Relaxed surfaces of Sr2Ga2O5 (Ima2)

Miller indices refer to the conventional cell with roughly a = 15.3 Å, b = 5.6 Å, c = 5.5 Å. A slab's termination, or an adsorbate's site, needn't be the most stable one. Unless it was free, the lattice is the bulk crystal's, which may come from another functional.

A (010) slab (24 Ga, 60 O and 24 Sr atoms), relaxed in r2SCAN+rVV10 with the first 40 atoms held:
108
Lattice="5.4549 0 0 0 15.4282 0 0 0 32.2759" pbc="T T F"
O 1.358 0.114 13.315
O 4.085 0.114 13.346
O 1.358 7.601 13.315
O 4.085 7.601 13.346
O 4.751 3.857 13.965
Ga 2.915 3.857 14.336
O 2.618 9.89 14.458
O 2.618 13.252 14.458
Sr 0.009 9.404 14.645
Sr 0.009 13.739 14.645
Ga 2.711 0 14.734
Ga 2.711 7.714 14.734
Sr 0.009 1.69 14.823
Sr 0.009 6.025 14.823
O 2.618 2.176 15.01
O 2.618 5.538 15.01
Ga 2.915 11.571 15.132
O 4.751 11.571 15.504
O 4.085 7.828 16.123
O 4.085 15.315 16.123
O 1.358 7.828 16.153
O 1.358 15.315 16.153
O 2.023 11.571 16.772
Ga 0.187 11.571 17.144
O 5.345 2.176 17.266
O 5.345 5.538 17.266
Ga 5.439 0 17.542
Sr 2.736 1.69 17.453
Sr 2.736 6.025 17.453
Ga 5.439 7.714 17.542
Sr 2.736 9.404 17.631
Sr 2.736 13.739 17.631
O 5.345 9.89 17.818
O 5.345 13.252 17.818
Ga 0.187 3.857 17.94
O 2.023 3.857 18.311
O 1.358 0.114 18.93
O 1.358 7.601 18.93
O 4.085 0.114 18.961
O 4.085 7.601 18.961
O 4.206 0 7.945
O 1.201 7.62 7.897
O 4.643 3.791 8.232
Sr 5.262 9.391 8.801
O 2.574 9.973 8.784
Ga 3.015 3.589 8.85
O 2.528 13.296 8.87
Sr 0.026 13.714 8.878
Sr 0.016 1.723 9.098
Sr 0.031 5.85 9.055
Ga 2.375 8.087 9.141
Ga 2.913 15.299 9.206
O 2.503 1.906 9.277
Ga 2.869 11.63 9.5
O 2.168 4.92 9.625
O 4.743 11.582 9.815
O 3.919 7.719 10.058
O 1.35 15.239 10.433
O 1.185 7.99 10.639
O 4.112 15.227 10.665
O 2.011 11.542 11.161
O 5.247 2.321 11.509
Ga 0.166 11.557 11.48
O 5.286 5.643 11.661
Sr 2.694 5.999 11.71
Sr 2.733 1.692 11.806
Ga 0.014 15.278 11.927
Ga 5.439 7.619 11.993
Sr 2.731 13.7 12.042
Sr 2.724 9.423 12.052
O 5.213 9.947 12.234
O 5.376 13.225 12.226
Ga 0.162 3.912 12.29
O 1.988 3.879 12.713
O 4.715 3.879 19.562
Ga 2.889 3.912 19.986
O 2.486 9.947 20.042
O 2.648 13.225 20.05
Sr 5.452 9.423 20.224
Sr 0.004 13.7 20.234
Ga 2.712 7.619 20.283
Ga 2.741 15.278 20.348
Sr 0.006 1.692 20.47
O 2.559 5.643 20.615
Sr 5.421 5.999 20.566
O 2.52 2.321 20.767
Ga 2.893 11.557 20.796
O 4.739 11.542 21.114
O 3.913 7.99 21.637
O 1.384 15.227 21.611
O 4.077 15.239 21.843
O 1.192 7.719 22.218
O 2.015 11.582 22.461
O 4.896 4.92 22.651
Ga 0.141 11.63 22.776
O 5.23 1.906 22.999
Ga 5.102 8.087 23.135
Ga 0.186 15.299 23.07
Sr 2.743 1.723 23.178
Sr 2.758 5.85 23.221
Ga 0.288 3.589 23.425
O 5.256 13.296 23.406
Sr 2.754 13.714 23.397
Sr 2.535 9.391 23.475
O 5.301 9.973 23.492
O 1.916 3.791 24.044
O 1.478 0 24.331
O 3.928 7.62 24.379

A (010) slab (24 Ga, 60 O and 24 Sr atoms), relaxed in r2SCAN+rVV10 with the first 40 atoms held:
108
Lattice="5.4549 0 0 0 15.4282 0 0 0 32.2146" pbc="T T F"
O 1.358 7.828 13.315
O 4.085 7.828 13.284
O 1.358 15.315 13.315
O 4.085 15.315 13.284
O 2.023 11.571 13.934
Ga 0.187 11.571 14.306
O 5.345 2.176 14.427
O 5.345 5.538 14.427
Sr 2.736 1.69 14.615
Sr 2.736 6.025 14.615
Ga 5.439 0 14.704
Ga 5.439 7.714 14.704
Sr 2.736 9.404 14.793
Sr 2.736 13.739 14.793
O 5.345 9.89 14.98
O 5.345 13.252 14.98
Ga 0.187 3.857 15.101
O 2.023 3.857 15.473
O 1.358 0.114 16.092
O 4.085 0.114 16.123
O 1.358 7.601 16.092
O 4.085 7.601 16.123
O 4.751 3.857 16.742
Ga 2.915 3.857 17.113
O 2.618 9.89 17.235
O 2.618 13.252 17.235
Sr 0.009 9.404 17.422
Sr 0.009 13.739 17.422
Ga 2.711 0 17.511
Ga 2.711 7.714 17.511
Sr 0.009 1.69 17.6
Sr 0.009 6.025 17.6
O 2.618 2.176 17.787
O 2.618 5.538 17.787
Ga 2.915 11.571 17.909
O 4.751 11.571 18.28
O 1.358 7.828 18.93
O 4.085 7.828 18.9
O 1.358 15.315 18.93
O 4.085 15.315 18.9
O 1.41 7.741 7.922
O 1.41 15.401 7.922
O 2.037 11.571 8.319
O 5.272 2.191 8.827
O 5.272 5.523 8.827
Ga 0.345 11.571 8.843
Sr 2.763 1.713 8.866
Sr 2.763 6.001 8.866
Sr 2.735 9.469 9.058
Sr 2.735 13.673 9.058
Ga 0.183 0.263 9.187
Ga 0.183 7.451 9.187
O 5.182 9.978 9.356
O 5.182 13.164 9.356
Ga 0.181 3.857 9.476
O 2.048 3.857 9.798
O 4.116 0.141 10.315
O 4.116 7.573 10.315
O 1.417 0.216 10.62
O 1.417 7.498 10.62
O 4.793 3.857 11.142
Ga 2.946 3.857 11.47
O 2.618 9.876 11.598
O 2.618 13.267 11.598
Sr 0.003 9.409 11.741
Sr 0.003 13.733 11.741
Ga 2.73 7.726 11.915
Ga 2.73 15.416 11.915
Sr 0.017 1.718 12.031
Sr 0.017 5.996 12.031
O 2.664 2.204 12.196
O 2.664 5.51 12.196
Ga 2.916 11.571 12.275
O 4.752 11.571 12.661
O 2.024 11.571 19.554
Ga 0.189 11.571 19.94
O 5.391 2.204 20.018
O 5.391 5.51 20.018
Sr 2.745 1.718 20.184
Sr 2.745 5.996 20.184
Ga 0.003 7.726 20.3
Ga 0.003 15.416 20.3
Sr 2.73 9.409 20.474
Sr 2.73 13.733 20.474
O 5.346 9.876 20.616
O 5.346 13.267 20.616
Ga 0.219 3.857 20.744
O 2.066 3.857 21.073
O 4.145 0.216 21.594
O 4.145 7.498 21.594
O 1.389 0.141 21.9
O 1.389 7.573 21.9
O 4.776 3.857 22.416
Ga 2.909 3.857 22.738
O 2.454 9.978 22.858
O 2.454 13.164 22.858
Ga 2.911 0.263 23.028
Ga 2.911 7.451 23.028
Sr 0.007 9.469 23.157
Sr 0.007 13.673 23.157
Sr 0.036 1.713 23.349
Sr 0.036 6.001 23.349
O 2.545 2.191 23.388
O 2.545 5.523 23.388
Ga 3.072 11.571 23.372
O 4.765 11.571 23.895
O 4.138 7.741 24.292
O 4.138 15.401 24.292
